Relaxed structures from a DFT study of gaseous ZnCl(Me-amd); name: chloro(N,N'-dimethylacetamidinato)zinc

They can include metastable forms and fragments. An ion may have rearranged or come apart. Learned potentials proposed many of the starting structures.

The neutral form of ZnCl(Me-amd) (4 C, 1 Cl, 9 H, 2 N and 1 Zn atoms, singlet), relaxed in ωB97X-D3(BJ):
17
pbc="F F F"
Zn 1.172 -1.844 0.739
Cl 2.255 -3.543 1.419
C -1.602 -0.398 1.816
N -0.426 -0.655 1.015
C -0.061 0.084 -0.027
C -0.805 1.29 -0.529
N 1.056 -0.355 -0.599
C 1.65 0.285 -1.75
H -2.538 -0.46 1.23
H -1.663 -1.157 2.608
H -1.573 0.59 2.31
H -1.698 1.507 0.068
H -1.107 1.13 -1.576
H -0.143 2.169 -0.513
H 0.978 0.287 -2.628
H 2.56 -0.262 -2.035
H 1.944 1.332 -1.549

The cation of ZnCl(Me-amd) (4 C, 1 Cl, 9 H, 2 N and 1 Zn atoms, charge +1, doublet), relaxed in ωB97X-D3(BJ):
17
pbc="F F F"
Zn -0.231 -1.58 -1.772
Cl -0.43 -2.947 -3.322
C -2.381 -0.268 0.423
N -1.113 -0.499 -0.228
C 0.022 0.107 0.142
C 0.16 1.1 1.248
N 0.999 -0.311 -0.671
C 2.363 0.154 -0.577
H -3.183 -0.728 -0.166
H -2.574 0.81 0.548
H -2.367 -0.733 1.426
H -0.069 2.109 0.865
H -0.539 0.88 2.065
H 1.182 1.111 1.648
H 2.928 -0.196 -1.449
H 2.829 -0.26 0.336
H 2.405 1.253 -0.515

The anion of ZnCl(Me-amd) (4 C, 1 Cl, 9 H, 2 N and 1 Zn atoms, charge -1, doublet), relaxed in ωB97X-D3(BJ):
17
pbc="F F F"
Zn 0.072 -1.645 -1.946
Cl 0.988 -3.622 -1.17
C 2.169 0.802 -0.773
N 0.977 0.013 -0.912
C -0.063 0.124 -0.103
C -0.14 1.109 1.046
N -1.05 -0.718 -0.363
C -2.239 -0.771 0.44
H 1.999 1.895 -0.88
H 2.877 0.514 -1.567
H 2.695 0.644 0.192
H -1.087 1.67 1.008
H 0.693 1.825 1.039
H -0.122 0.564 2.004
H -2.042 -1.017 1.505
H -2.9 -1.561 0.049
H -2.827 0.173 0.43
